Relaxed surfaces of CuGa2AsSe2 (Cm)

Miller indices refer to the conventional cell with roughly a = 13.2 Å, b = 4.0 Å, c = 5.6 Å, beta = 115.3°. A slab's termination, or an adsorbate's site, needn't be the most stable one. Unless it was free, the lattice is the bulk crystal's, which may come from another functional.

A (010) slab (5 As, 5 Cu, 10 Ga and 10 Se atoms), relaxed in r2SCAN:
30
Lattice="5.6292 0 0 0.0325 11.9219 0 0 0 22.0967" pbc="T T F"
As 1.593 1.959 6.768
Se 1.395 5.965 6.828
Se 1.493 9.94 7.03
Ga 0.417 3.859 7.512
Cu 0.41 0.123 7.587
Ga 0.353 7.944 7.633
Cu 2.641 5.972 8.932
Ga 2.612 1.92 8.951
Ga 2.898 9.954 9.017
Se 4.196 0.029 9.064
Se 4.158 4.021 9.071
As 4.098 7.844 9.07
Cu 5.579 0.049 11.048
As 1.368 1.935 11.048
Ga 0.02 3.934 11.048
Se 1.391 5.956 11.048
Ga 5.521 7.908 11.048
Se 1.388 9.94 11.048
Se 4.196 0.029 13.033
Se 4.158 4.021 13.025
As 4.098 7.844 13.026
Ga 2.612 1.92 13.146
Ga 2.898 9.954 13.08
Cu 2.641 5.972 13.165
Cu 0.41 0.123 14.51
Ga 0.353 7.944 14.464
Ga 0.417 3.859 14.584
Se 1.493 9.94 15.067
As 1.593 1.959 15.329
Se 1.395 5.965 15.269

A (010) slab with O added as an adsorbate (10 As, 10 Cu, 20 Ga, 1 O and 20 Se atoms), relaxed in r2SCAN with the first 36 atoms held:
61
Lattice="11.2584 0 0 0.0325 11.9219 0 0 0 22.0967" pbc="T T F"
As 1.593 1.959 5.518
As 7.222 1.959 5.518
Se 1.395 5.965 5.578
Se 7.025 5.965 5.578
Se 1.493 9.94 5.78
Se 7.122 9.94 5.78
Cu 0.41 0.123 6.337
Cu 6.039 0.123 6.337
Ga 0.417 3.859 6.262
Ga 6.046 3.859 6.262
Ga 0.353 7.944 6.383
Ga 5.983 7.944 6.383
Ga 2.612 1.92 7.701
Ga 8.242 1.92 7.701
Cu 2.641 5.972 7.682
Cu 8.27 5.972 7.682
Se 4.196 0.029 7.814
Se 9.825 0.029 7.814
Se 4.158 4.021 7.821
Se 9.787 4.021 7.821
As 4.098 7.844 7.82
As 9.727 7.844 7.82
Ga 2.898 9.954 7.767
Ga 8.527 9.954 7.767
Cu 5.579 0.049 9.798
Cu 11.209 0.049 9.798
As 1.368 1.935 9.798
As 6.997 1.935 9.798
Ga 0.02 3.934 9.798
Ga 5.649 3.934 9.798
Se 1.391 5.956 9.798
Se 7.02 5.956 9.798
Ga 5.521 7.908 9.798
Ga 11.15 7.908 9.798
Se 1.388 9.94 9.798
Se 7.017 9.94 9.798
Ga 2.779 2.088 11.733
Se 4.166 0.084 11.848
Se 9.835 3.951 11.789
Se 4.213 4.139 11.772
As 9.749 7.796 11.78
As 4.092 7.902 11.779
Ga 8.542 9.907 11.82
Se 9.856 11.911 11.773
Ga 8.27 1.914 11.882
Cu 8.312 5.906 11.899
Cu 2.583 6.081 11.937
Ga 2.849 9.991 11.854
O 1.889 2.679 13.223
Ga 0.406 7.816 13.201
Ga 5.974 7.965 13.221
Cu 6.06 0.135 13.265
Ga 6.114 3.881 13.334
Cu 0.174 11.913 13.529
Ga 0.209 3.725 13.666
Se 1.447 9.872 13.831
Se 7.133 9.952 13.809
Se 1.412 5.845 14.032
Se 7.057 5.995 14.006
As 7.257 1.963 14.073
As 1.012 1.761 14.73

A (010) slab with O added as an adsorbate (10 As, 10 Cu, 20 Ga, 1 O and 20 Se atoms), relaxed in r2SCAN with the first 36 atoms held:
61
Lattice="11.2584 0 0 0.0325 11.9219 0 0 0 22.0967" pbc="T T F"
As 1.593 1.959 5.518
As 7.222 1.959 5.518
Se 1.395 5.965 5.578
Se 7.025 5.965 5.578
Se 1.493 9.94 5.78
Se 7.122 9.94 5.78
Cu 0.41 0.123 6.337
Cu 6.039 0.123 6.337
Ga 0.417 3.859 6.262
Ga 6.046 3.859 6.262
Ga 0.353 7.944 6.383
Ga 5.983 7.944 6.383
Ga 2.612 1.92 7.701
Ga 8.242 1.92 7.701
Cu 2.641 5.972 7.682
Cu 8.27 5.972 7.682
Se 4.196 0.029 7.814
Se 9.825 0.029 7.814
Se 4.158 4.021 7.821
Se 9.787 4.021 7.821
As 4.098 7.844 7.82
As 9.727 7.844 7.82
Ga 2.898 9.954 7.767
Ga 8.527 9.954 7.767
Cu 5.579 0.049 9.798
Cu 11.209 0.049 9.798
As 1.368 1.935 9.798
As 6.997 1.935 9.798
Ga 0.02 3.934 9.798
Ga 5.649 3.934 9.798
Se 1.391 5.956 9.798
Se 7.02 5.956 9.798
Ga 5.521 7.908 9.798
Ga 11.15 7.908 9.798
Se 1.388 9.94 9.798
Se 7.017 9.94 9.798
As 3.932 7.818 11.692
Se 4.202 0.039 11.79
Se 9.856 0.052 11.773
Se 9.81 4.015 11.762
Se 4.196 4.073 11.817
As 9.756 7.854 11.776
Ga 2.862 9.984 11.833
Ga 8.581 9.97 11.799
Ga 2.631 1.948 11.898
Ga 8.257 1.924 11.884
Cu 2.525 5.947 11.913
Cu 8.306 5.979 11.9
Ga 0.385 7.957 13.223
Cu 0.427 0.139 13.269
Cu 6.039 0.115 13.258
Ga 0.436 3.875 13.332
O 4.724 7.677 13.285
Ga 6.09 3.829 13.375
Ga 6.466 7.826 13.618
Se 1.491 9.963 13.846
Se 7.29 10.012 13.852
As 7.262 1.91 14.081
As 1.612 1.977 14.08
Se 1.389 5.969 14.059
Se 7.392 5.747 14.154

A (010) slab with O added as an adsorbate (10 As, 10 Cu, 20 Ga, 1 O and 20 Se atoms), relaxed in r2SCAN with the first 36 atoms held:
61
Lattice="11.2584 0 0 0.0325 11.9219 0 0 0 22.0967" pbc="T T F"
As 1.593 1.959 5.518
As 7.222 1.959 5.518
Se 1.395 5.965 5.578
Se 7.025 5.965 5.578
Se 1.493 9.94 5.78
Se 7.122 9.94 5.78
Cu 0.41 0.123 6.337
Cu 6.039 0.123 6.337
Ga 0.417 3.859 6.262
Ga 6.046 3.859 6.262
Ga 0.353 7.944 6.383
Ga 5.983 7.944 6.383
Ga 2.612 1.92 7.701
Ga 8.242 1.92 7.701
Cu 2.641 5.972 7.682
Cu 8.27 5.972 7.682
Se 4.196 0.029 7.814
Se 9.825 0.029 7.814
Se 4.158 4.021 7.821
Se 9.787 4.021 7.821
As 4.098 7.844 7.82
As 9.727 7.844 7.82
Ga 2.898 9.954 7.767
Ga 8.527 9.954 7.767
Cu 5.579 0.049 9.798
Cu 11.209 0.049 9.798
As 1.368 1.935 9.798
As 6.997 1.935 9.798
Ga 0.02 3.934 9.798
Ga 5.649 3.934 9.798
Se 1.391 5.956 9.798
Se 7.02 5.956 9.798
Ga 5.521 7.908 9.798
Ga 11.15 7.908 9.798
Se 1.388 9.94 9.798
Se 7.017 9.94 9.798
Se 9.801 0.026 11.748
Se 4.2 0.029 11.769
Se 4.165 4.048 11.795
Se 9.826 4.043 11.804
As 4.094 7.84 11.768
As 9.733 7.858 11.779
Ga 2.906 9.957 11.81
Ga 8.51 9.952 11.821
Ga 8.235 1.933 11.91
Ga 2.639 1.958 11.898
Cu 2.594 5.974 11.942
Cu 8.285 5.969 11.914
Cu 6.038 0.139 13.249
Ga 0.641 4.149 13.163
Ga 5.975 7.951 13.21
Ga 0.348 8.054 13.209
Ga 6.071 3.876 13.346
Cu 0.105 11.765 13.44
Se 7.114 9.948 13.812
Se 1.545 9.975 13.828
Se 7.038 5.986 14.018
As 7.221 1.962 14.093
Se 1.456 6.189 14.107
As 1.838 2.322 14.247
O 0.556 1.245 14.601

A (010) slab with O added as an adsorbate (10 As, 10 Cu, 20 Ga, 1 O and 20 Se atoms), relaxed in r2SCAN with the first 36 atoms held:
61
Lattice="11.2584 0 0 0.0325 11.9219 0 0 0 22.0967" pbc="T T F"
As 1.593 1.959 5.518
As 7.222 1.959 5.518
Se 1.395 5.965 5.578
Se 7.025 5.965 5.578
Se 1.493 9.94 5.78
Se 7.122 9.94 5.78
Cu 0.41 0.123 6.337
Cu 6.039 0.123 6.337
Ga 0.417 3.859 6.262
Ga 6.046 3.859 6.262
Ga 0.353 7.944 6.383
Ga 5.983 7.944 6.383
Ga 2.612 1.92 7.701
Ga 8.242 1.92 7.701
Cu 2.641 5.972 7.682
Cu 8.27 5.972 7.682
Se 4.196 0.029 7.814
Se 9.825 0.029 7.814
Se 4.158 4.021 7.821
Se 9.787 4.021 7.821
As 4.098 7.844 7.82
As 9.727 7.844 7.82
Ga 2.898 9.954 7.767
Ga 8.527 9.954 7.767
Cu 5.579 0.049 9.798
Cu 11.209 0.049 9.798
As 1.368 1.935 9.798
As 6.997 1.935 9.798
Ga 0.02 3.934 9.798
Ga 5.649 3.934 9.798
Se 1.391 5.956 9.798
Se 7.02 5.956 9.798
Ga 5.521 7.908 9.798
Ga 11.15 7.908 9.798
Se 1.388 9.94 9.798
Se 7.017 9.94 9.798
Se 4.116 3.968 11.727
Se 4.184 0.028 11.773
Se 9.854 0.083 11.775
Se 9.777 4.07 11.773
As 4.141 7.835 11.814
As 9.719 7.883 11.785
Ga 2.907 9.932 11.829
Ga 8.557 10.018 11.809
Ga 2.591 1.908 11.886
Ga 8.248 1.961 11.883
Cu 2.663 5.962 11.921
Cu 8.191 6.063 11.961
Cu 6.028 0.213 13.218
Ga 0.352 7.959 13.219
Ga 6.055 8.126 13.201
Cu 0.43 0.138 13.268
Ga 0.414 3.881 13.321
Ga 5.805 3.648 13.465
Se 1.497 9.952 13.815
Se 7.179 10.097 13.805
Se 1.401 5.982 14.01
As 1.598 1.987 14.079
As 7.291 1.973 14.086
Se 7.171 6.235 14.128
O 5.673 5.242 14.365

A (010) slab with O added as an adsorbate (10 As, 10 Cu, 20 Ga, 1 O and 20 Se atoms), relaxed in r2SCAN with the first 36 atoms held:
61
Lattice="11.2584 0 0 0.0325 11.9219 0 0 0 22.0967" pbc="T T F"
As 1.593 1.959 5.518
As 7.222 1.959 5.518
Se 1.395 5.965 5.578
Se 7.025 5.965 5.578
Se 1.493 9.94 5.78
Se 7.122 9.94 5.78
Cu 0.41 0.123 6.337
Cu 6.039 0.123 6.337
Ga 0.417 3.859 6.262
Ga 6.046 3.859 6.262
Ga 0.353 7.944 6.383
Ga 5.983 7.944 6.383
Ga 2.612 1.92 7.701
Ga 8.242 1.92 7.701
Cu 2.641 5.972 7.682
Cu 8.27 5.972 7.682
Se 4.196 0.029 7.814
Se 9.825 0.029 7.814
Se 4.158 4.021 7.821
Se 9.787 4.021 7.821
As 4.098 7.844 7.82
As 9.727 7.844 7.82
Ga 2.898 9.954 7.767
Ga 8.527 9.954 7.767
Cu 5.579 0.049 9.798
Cu 11.209 0.049 9.798
As 1.368 1.935 9.798
As 6.997 1.935 9.798
Ga 0.02 3.934 9.798
Ga 5.649 3.934 9.798
Se 1.391 5.956 9.798
Se 7.02 5.956 9.798
Ga 5.521 7.908 9.798
Ga 11.15 7.908 9.798
Se 1.388 9.94 9.798
Se 7.017 9.94 9.798
Se 4.202 0.05 11.785
Se 9.832 0.046 11.791
Ga 2.647 1.986 11.842
Se 4.157 4.041 11.799
Se 9.787 4.041 11.769
As 9.739 7.849 11.785
As 4.105 7.853 11.775
Ga 2.913 9.969 11.824
Ga 8.528 9.956 11.838
Ga 8.234 1.956 11.91
Cu 2.621 5.997 11.928
Cu 8.263 5.988 11.923
Ga 0.367 7.929 13.226
Ga 5.992 7.93 13.216
Cu 6.029 0.117 13.281
Ga 6.01 3.83 13.402
Ga 0.418 3.94 13.376
Cu 0.335 11.806 13.364
Se 7.122 9.935 13.819
Se 1.563 9.878 13.872
As 1.461 1.822 14.018
Se 7.02 5.949 14.023
As 7.229 1.941 14.097
Se 1.452 6.007 14.076
O 2.63 2.113 15.159

A (010) slab with O2H added as an adsorbate (10 As, 10 Cu, 20 Ga, 1 H, 2 O and 20 Se atoms, net moment 1 μB), relaxed in r2SCAN with the first 36 atoms held:
63
Lattice="11.2584 0 0 0.0325 11.9219 0 0 0 22.0967" pbc="T T F"
As 1.593 1.959 5.518
As 7.222 1.959 5.518
Se 1.395 5.965 5.578
Se 7.025 5.965 5.578
Se 1.493 9.94 5.78
Se 7.122 9.94 5.78
Cu 0.41 0.123 6.337
Cu 6.039 0.123 6.337
Ga 0.417 3.859 6.262
Ga 6.046 3.859 6.262
Ga 0.353 7.944 6.383
Ga 5.983 7.944 6.383
Ga 2.612 1.92 7.701
Ga 8.242 1.92 7.701
Cu 2.641 5.972 7.682
Cu 8.27 5.972 7.682
Se 4.196 0.029 7.814
Se 9.825 0.029 7.814
Se 4.158 4.021 7.821
Se 9.787 4.021 7.821
As 4.098 7.844 7.82
As 9.727 7.844 7.82
Ga 2.898 9.954 7.767
Ga 8.527 9.954 7.767
Cu 5.579 0.049 9.798
Cu 11.209 0.049 9.798
As 1.368 1.935 9.798
As 6.997 1.935 9.798
Ga 0.02 3.934 9.798
Ga 5.649 3.934 9.798
Se 1.391 5.956 9.798
Se 7.02 5.956 9.798
Ga 5.521 7.908 9.798
Ga 11.15 7.908 9.798
Se 1.388 9.94 9.798
Se 7.017 9.94 9.798
Se 4.19 0.057 11.766
Ga 8.309 1.923 11.848
Se 9.79 4.001 11.799
Se 4.133 4.073 11.758
As 9.714 7.803 11.756
As 4.181 7.879 11.811
Ga 2.904 9.909 11.829
Ga 8.493 9.902 11.849
Se 9.844 11.914 11.766
Ga 2.608 1.968 11.904
Cu 8.25 5.927 11.912
Cu 2.653 6.063 11.911
Cu 0.383 0.173 13.241
Ga 0.338 7.92 13.189
Ga 6.034 4.005 13.298
Cu 5.933 11.78 13.342
Ga 0.438 3.874 13.368
Ga 5.672 8.022 13.719
Se 1.423 9.958 13.77
As 6.973 1.899 13.884
Se 7.235 9.908 13.876
Se 1.416 5.977 14.02
Se 7.054 5.99 14.007
As 1.604 1.96 14.093
H 3.429 9.511 15.202
O 4.754 8.151 15.31
O 4.386 9.566 15.363

A (010) slab with O2H added as an adsorbate (10 As, 10 Cu, 20 Ga, 1 H, 2 O and 20 Se atoms, net moment 1 μB), relaxed in r2SCAN with the first 36 atoms held:
63
Lattice="11.2584 0 0 0.0325 11.9219 0 0 0 22.0967" pbc="T T F"
As 1.593 1.959 5.518
As 7.222 1.959 5.518
Se 1.395 5.965 5.578
Se 7.025 5.965 5.578
Se 1.493 9.94 5.78
Se 7.122 9.94 5.78
Cu 0.41 0.123 6.337
Cu 6.039 0.123 6.337
Ga 0.417 3.859 6.262
Ga 6.046 3.859 6.262
Ga 0.353 7.944 6.383
Ga 5.983 7.944 6.383
Ga 2.612 1.92 7.701
Ga 8.242 1.92 7.701
Cu 2.641 5.972 7.682
Cu 8.27 5.972 7.682
Se 4.196 0.029 7.814
Se 9.825 0.029 7.814
Se 4.158 4.021 7.821
Se 9.787 4.021 7.821
As 4.098 7.844 7.82
As 9.727 7.844 7.82
Ga 2.898 9.954 7.767
Ga 8.527 9.954 7.767
Cu 5.579 0.049 9.798
Cu 11.209 0.049 9.798
As 1.368 1.935 9.798
As 6.997 1.935 9.798
Ga 0.02 3.934 9.798
Ga 5.649 3.934 9.798
Se 1.391 5.956 9.798
Se 7.02 5.956 9.798
Ga 5.521 7.908 9.798
Ga 11.15 7.908 9.798
Se 1.388 9.94 9.798
Se 7.017 9.94 9.798
Se 4.194 0.055 11.76
Ga 8.316 1.93 11.846
Se 9.795 4.007 11.792
Se 4.138 4.072 11.762
As 9.73 7.817 11.774
As 4.154 7.867 11.784
Ga 2.899 9.912 11.836
Se 9.843 11.91 11.777
Ga 2.613 1.965 11.902
Cu 8.272 5.938 11.903
Cu 2.64 6.044 11.91
Ga 8.479 9.901 11.867
Cu 0.402 0.13 13.238
Ga 0.366 7.951 13.204
Ga 6.052 4.031 13.294
Cu 5.982 11.829 13.293
Ga 0.444 3.883 13.361
Ga 5.628 7.989 13.689
Se 1.486 9.96 13.807
As 6.992 1.932 13.884
Se 7.173 9.897 13.884
Se 1.421 5.981 14.022
Se 7.078 6.013 13.992
As 1.59 1.953 14.08
O 4.514 8.083 15.146
O 5.397 8.006 16.312
H 5.156 8.831 16.752

A (010) slab (10 As, 10 Cu, 20 Ga and 20 Se atoms), relaxed in r2SCAN with the first 36 atoms held:
60
Lattice="11.2584 0 0 0.0325 11.9219 0 0 0 22.0967" pbc="T T F"
As 1.593 1.959 5.518
As 7.222 1.959 5.518
Se 1.395 5.965 5.578
Se 7.025 5.965 5.578
Se 1.493 9.94 5.78
Se 7.122 9.94 5.78
Cu 0.41 0.123 6.337
Cu 6.039 0.123 6.337
Ga 0.417 3.859 6.262
Ga 6.046 3.859 6.262
Ga 0.353 7.944 6.383
Ga 5.983 7.944 6.383
Ga 2.612 1.92 7.701
Ga 8.242 1.92 7.701
Cu 2.641 5.972 7.682
Cu 8.27 5.972 7.682
Se 4.196 0.029 7.814
Se 9.825 0.029 7.814
Se 4.158 4.021 7.821
Se 9.787 4.021 7.821
As 4.098 7.844 7.82
As 9.727 7.844 7.82
Ga 2.898 9.954 7.767
Ga 8.527 9.954 7.767
Cu 5.579 0.049 9.798
Cu 11.209 0.049 9.798
As 1.368 1.935 9.798
As 6.997 1.935 9.798
Ga 0.02 3.934 9.798
Ga 5.649 3.934 9.798
Se 1.391 5.956 9.798
Se 7.02 5.956 9.798
Ga 5.521 7.908 9.798
Ga 11.15 7.908 9.798
Se 1.388 9.94 9.798
Se 7.017 9.94 9.798
Se 4.196 0.03 11.782
Se 9.826 0.028 11.781
Se 4.161 4.022 11.776
Se 9.792 4.02 11.777
As 4.102 7.846 11.778
As 9.728 7.841 11.777
Ga 2.898 9.954 11.828
Ga 8.529 9.951 11.827
Ga 2.615 1.923 11.895
Ga 8.245 1.92 11.894
Cu 2.647 5.976 11.91
Cu 8.269 5.966 11.914
Cu 6.046 0.13 13.249
Ga 0.357 7.943 13.212
Ga 5.986 7.946 13.214
Cu 0.412 0.129 13.255
Ga 0.421 3.859 13.337
Ga 6.051 3.862 13.335
Se 1.49 9.942 13.814
Se 7.122 9.944 13.814
Se 1.402 5.966 14.016
Se 7.028 5.966 14.019
As 1.597 1.959 14.08
As 7.227 1.961 14.079
